Relaxed surfaces of Al3Ru2 (I4/mmm)

Miller indices refer to the conventional cell with roughly a = 3.1 Å, c = 14.3 Å. A slab's termination, or an adsorbate's site, needn't be the most stable one. Unless it was free, the lattice is the bulk crystal's, which may come from another functional.

A (001) slab with H added as an adsorbate (Al12HRu8), relaxed in RPBE with the first 12 atoms held:
21
Lattice="6.2342 0 0 0 6.2342 0 0 0 20.0316" pbc="T T F"
Al 0 0 6.013
Al 3.117 0 6.013
Al 0 3.117 6.013
Al 3.117 3.117 6.013
Ru 1.559 1.559 7.205
Ru 4.676 1.559 7.205
Ru 1.559 4.676 7.205
Ru 4.676 4.676 7.205
Al 0 0 8.766
Al 3.117 0 8.766
Al 0 3.117 8.766
Al 3.117 3.117 8.766
Ru 4.676 1.559 10.349
Ru 1.559 4.676 10.349
Ru 4.676 4.676 10.251
Ru 1.559 1.559 10.452
Al 3.173 3.173 11.514
Al 6.178 3.173 11.514
Al 3.173 6.178 11.514
Al 6.178 6.178 11.514
H 1.559 1.559 12.119

A (001) slab with CH3 added as an adsorbate (Al12CH3Ru8), relaxed in RPBE with the first 12 atoms held:
24
Lattice="6.2342 0 0 0 6.2342 0 0 0 20.0316" pbc="T T F"
Al 0 0 6.013
Al 3.117 0 6.013
Al 0 3.117 6.013
Al 3.117 3.117 6.013
Ru 1.559 1.559 7.205
Ru 4.676 1.559 7.205
Ru 1.559 4.676 7.205
Ru 4.676 4.676 7.205
Al 0 0 8.766
Al 3.117 0 8.766
Al 0 3.117 8.766
Al 3.117 3.117 8.766
Ru 1.546 1.547 10.295
Ru 4.688 1.547 10.296
Ru 1.546 4.688 10.295
Ru 4.688 4.688 10.295
Al 0.001 3.117 11.486
Al 3.117 3.118 11.472
Al 3.117 6.233 11.486
Al 0.002 6.231 11.822
C 0.006 6.225 13.844
H 0.975 0.32 14.255
H 5.471 0.664 14.257
H 6.041 5.221 14.254
